Relaxed crystal structures

Sc3Bi2Se (Fddd), relaxed in r2SCAN+rVV10:
{"group": "Fddd", "origin": 2, "cell": {"a": 8.232, "b": 11.631, "c": 24.528}, "sites": [["Sc", "16e", 0.3566, 0.125, 0.125], ["Sc", "32h", 0.1168, 0.3686, 0.2116], ["Bi", "16g", 0.125, 0.125, 0.377], ["Bi", "16g", 0.125, 0.125, 0.5441], ["Se", "16g", 0.125, 0.125, 0.0417]]}

Sc4Sb3Se (Cmmm), relaxed in r2SCAN+rVV10:
{"group": "Cmmm", "cell": {"a": 8.16, "b": 11.521, "c": 4.07}, "sites": [["Sc", "4g", 0.244, 0, 0], ["Sc", "4j", 0, 0.2462, 0.5], ["Sb", "2c", 0.5, 0, 0.5], ["Sb", "4e", 0.25, 0.25, 0], ["Se", "2d", 0, 0, 0.5]]}

Sc5SbSe4 (Immm), relaxed in r2SCAN+rVV10:
{"group": "Immm", "cell": {"a": 3.901, "b": 5.552, "c": 19.537}, "sites": [["Sc", "2a", 0, 0, 0], ["Sc", "4i", 0, 0, 0.1993], ["Sc", "4i", 0, 0, 0.3929], ["Sb", "2d", 0.5, 0, 0.5], ["Se", "4j", 0.5, 0, 0.1009], ["Se", "4j", 0.5, 0, 0.2965]]}

Sc3GeSe2 (Fddd), relaxed in r2SCAN+rVV10:
{"group": "Fddd", "origin": 2, "cell": {"a": 7.754, "b": 10.938, "c": 23.175}, "sites": [["Sc", "16e", 0.3626, 0.125, 0.125], ["Sc", "32h", 0.1193, 0.3689, 0.2106], ["Se", "16g", 0.125, 0.125, 0.3765], ["Se", "16g", 0.125, 0.125, 0.5429], ["Ge", "16g", 0.125, 0.125, 0.0415]]}

Sc4BSe3 (Cmmm), relaxed in r2SCAN+rVV10:
{"group": "Cmmm", "cell": {"a": 7.636, "b": 10.682, "c": 3.719}, "sites": [["Sc", "4g", 0.284, 0, 0], ["Sc", "4j", 0, 0.2755, 0.5], ["B", "2c", 0.5, 0, 0.5], ["Se", "2d", 0, 0, 0.5], ["Se", "4e", 0.25, 0.25, 0]]}
